Relaxed structures from a DFT study of a free-standing 2.27 nm thick (111) film of Cu (Fm-3m); 11 atomic layers

They can include metastable forms, forms that only their symmetry keeps from distorting, and reference structures, such as a clean host or a free molecule. Many lattices were held, and may come from another functional.

A film (11 Cu atoms), relaxed in PBEsol:
11
Lattice="2.5284 0 0 1.2642 2.1896 0 0 0 35.6" pbc="T T F"
Cu 1.264 0.73 7.568
Cu 0 0 9.604
Cu 2.528 1.46 11.649
Cu 1.264 0.73 13.695
Cu 0 0 15.75
Cu 2.528 1.46 17.8
Cu 1.264 0.73 19.85
Cu 0 0 21.905
Cu 2.528 1.46 23.951
Cu 1.264 0.73 25.996
Cu 0 0 28.032

A film (11 Cu atoms), relaxed in r2SCAN:
11
Lattice="2.5284 0 0 1.2642 2.1896 0 0 0 35.6" pbc="T T F"
Cu 1.264 0.73 7.494
Cu 0 0 9.544
Cu 2.528 1.46 11.603
Cu 1.264 0.73 13.667
Cu 0 0 15.733
Cu 2.528 1.46 17.8
Cu 1.264 0.73 19.867
Cu 0 0 21.933
Cu 2.528 1.46 23.997
Cu 1.264 0.73 26.056
Cu 0 0 28.106
